Relaxed structures: I4/mmm Ba3In2O6(001) on Pa-3 PtAs2(100)

2 cells of Ba3In2O6(001) on 1 of PtAs2(100), with [110] along [010]; the film is strained by +1.1% and +1.1% in the plane and −0.7% along its normal. The learned potential PET-MAD placed the film on the substrate, for up to three pairs of terminations. DFT then relaxed up to 6 Å on each side of the interface, with the rest of the substrate held and the rest of the film rigid, and the same atoms of each slab alone.

The interface (32 As, 18 Ba, 12 In, 36 O and 16 Pt atoms), relaxed in r2SCAN+rVV10:
114
Lattice="5.9958 0 0 0 5.9958 0 0 0 67.2" pbc="T T F"
As 5.226 0.824 6.598
As 3.763 3.82 6.597
Pt 3.057 0.02 7.378
Pt 5.935 3.022 7.377
As 2.292 2.333 7.835
As 0.704 5.333 7.834
As 5.29 2.29 9.589
As 3.699 5.289 9.593
Pt 2.99 2.991 10.239
Pt 0.005 5.99 10.24
As 2.287 0.707 10.93
As 0.707 3.704 10.928
As 5.299 0.697 12.539
As 3.695 3.695 12.539
Pt 2.998 0 13.236
Pt 0 2.998 13.236
As 2.301 2.301 13.934
As 0.697 5.299 13.934
As 5.299 2.301 15.537
As 3.695 5.299 15.537
Pt 0 0 16.234
Pt 2.998 2.998 16.234
As 2.301 0.697 16.931
As 0.697 3.695 16.931
As 5.299 0.697 18.535
As 3.695 3.695 18.535
Pt 2.998 0 19.232
Pt 0 2.998 19.232
As 2.301 2.301 19.929
As 0.697 5.299 19.929
As 5.299 2.301 21.533
As 3.695 5.299 21.533
Pt 0 0 22.23
Pt 2.998 2.998 22.23
As 2.301 0.697 22.927
As 0.697 3.695 22.927
As 5.306 0.709 24.534
As 3.687 3.707 24.534
Pt 3.004 0.015 25.212
Pt 5.989 3.013 25.212
As 2.271 2.3 25.882
As 0.726 5.298 25.882
As 5.254 2.411 27.62
As 3.739 5.409 27.62
Pt 0.024 0.166 28.203
Pt 2.973 3.164 28.203
As 2.305 0.945 28.868
As 0.692 3.943 28.868
O 2.713 0.622 30.702
O 0.283 3.62 30.702
Ba 5.941 0.81 31.247
Ba 3.052 3.808 31.247
In 2.961 0.786 32.893
In 0.036 3.784 32.893
O 4.485 2.297 33.045
O 4.508 5.295 33.045
O 1.507 2.289 33.203
O 1.49 5.287 33.202
Ba 5.994 0.789 35.058
Ba 2.999 3.787 35.058
O 1.497 2.291 36.768
O 4.498 2.29 36.767
O 1.5 5.288 36.767
O 4.495 5.289 36.768
In 2.997 0.793 37.148
In 5.995 3.79 37.148
Ba 5.994 0.793 38.882
Ba 2.997 3.791 38.882
O 2.996 0.793 39.224
O 5.994 3.791 39.224
O 5.994 0.791 41.412
O 2.996 3.788 41.412
Ba 2.996 0.793 41.754
Ba 5.994 3.791 41.754
In 5.994 0.792 43.488
In 2.996 3.789 43.488
O 1.498 2.29 43.868
O 4.496 2.292 43.867
O 1.498 5.29 43.867
O 4.496 5.288 43.868
Ba 2.996 0.792 45.664
Ba 5.994 3.79 45.664
O 1.5 2.29 47.461
O 4.495 2.291 47.462
O 1.497 5.289 47.462
O 4.498 5.288 47.461
In 5.995 0.793 47.842
In 2.997 3.79 47.842
Ba 2.997 0.793 49.576
Ba 5.994 3.791 49.576
O 5.994 0.793 49.918
O 2.996 3.791 49.918
O 2.996 0.791 52.107
O 5.994 3.788 52.107
Ba 5.994 0.793 52.448
Ba 2.996 3.791 52.448
In 2.996 0.792 54.182
In 5.994 3.789 54.182
O 1.498 2.292 54.562
O 4.496 2.29 54.562
O 1.498 5.288 54.562
O 4.496 5.29 54.562
Ba 5.993 0.791 56.364
Ba 2.995 3.789 56.364
O 1.497 2.291 58.162
O 4.498 2.293 58.164
O 1.501 5.291 58.164
O 4.495 5.289 58.162
In 3 0.795 58.549
In 0.002 3.793 58.549
Ba 0.004 0.792 60.27
Ba 3.002 3.79 60.27
O 2.997 0.799 60.602
O 0 3.797 60.602

The strained slab of I4/mmm Ba3In2O6(001) alone (18 Ba, 12 In and 36 O atoms), relaxed in r2SCAN+rVV10:
66
Lattice="5.9958 0 0 0 5.9958 0 0 0 43.2" pbc="T T F"
O 3.111 0.571 6.685
O 0.126 4.025 6.686
Ba 5.903 0.689 7.005
Ba 2.899 3.906 7.003
In 2.98 0.802 8.721
In 5.978 3.792 8.721
O 1.492 2.299 9.054
O 4.491 2.293 9.052
O 1.499 5.295 9.153
O 4.496 5.293 9.15
Ba 5.993 0.795 10.906
Ba 2.995 3.795 10.906
O 1.496 2.294 12.699
O 4.496 2.293 12.698
O 1.499 5.291 12.698
O 4.493 5.292 12.699
In 2.996 0.795 13.079
In 5.994 3.793 13.079
Ba 5.993 0.796 14.812
Ba 2.995 3.794 14.812
O 2.995 0.795 15.155
O 5.992 3.793 15.155
O 5.993 0.793 17.343
O 2.995 3.791 17.343
Ba 2.995 0.795 17.685
Ba 5.993 3.793 17.685
In 5.992 0.794 19.419
In 2.995 3.792 19.419
O 1.497 2.292 19.799
O 4.494 2.294 19.798
O 1.496 5.292 19.798
O 4.495 5.29 19.799
Ba 2.995 0.794 21.595
Ba 5.993 3.792 21.595
O 1.499 2.293 23.392
O 4.493 2.294 23.393
O 1.496 5.292 23.393
O 4.496 5.291 23.392
In 5.994 0.795 23.773
In 2.996 3.793 23.773
Ba 2.995 0.796 25.507
Ba 5.993 3.794 25.507
O 5.992 0.795 25.849
O 2.995 3.793 25.849
O 2.995 0.793 28.038
O 5.993 3.791 28.038
Ba 5.993 0.795 28.379
Ba 2.995 3.793 28.379
In 2.995 0.794 30.113
In 5.992 3.792 30.113
O 1.496 2.294 30.493
O 4.495 2.292 30.493
O 1.497 5.29 30.493
O 4.494 5.292 30.493
Ba 5.992 0.794 32.294
Ba 2.994 3.792 32.294
O 1.496 2.293 34.093
O 4.497 2.295 34.095
O 1.499 5.293 34.095
O 4.494 5.291 34.093
In 2.999 0.797 34.48
In 0.001 3.795 34.48
Ba 0.003 0.795 36.2
Ba 3 3.792 36.2
O 2.996 0.802 36.533
O 5.994 3.799 36.533
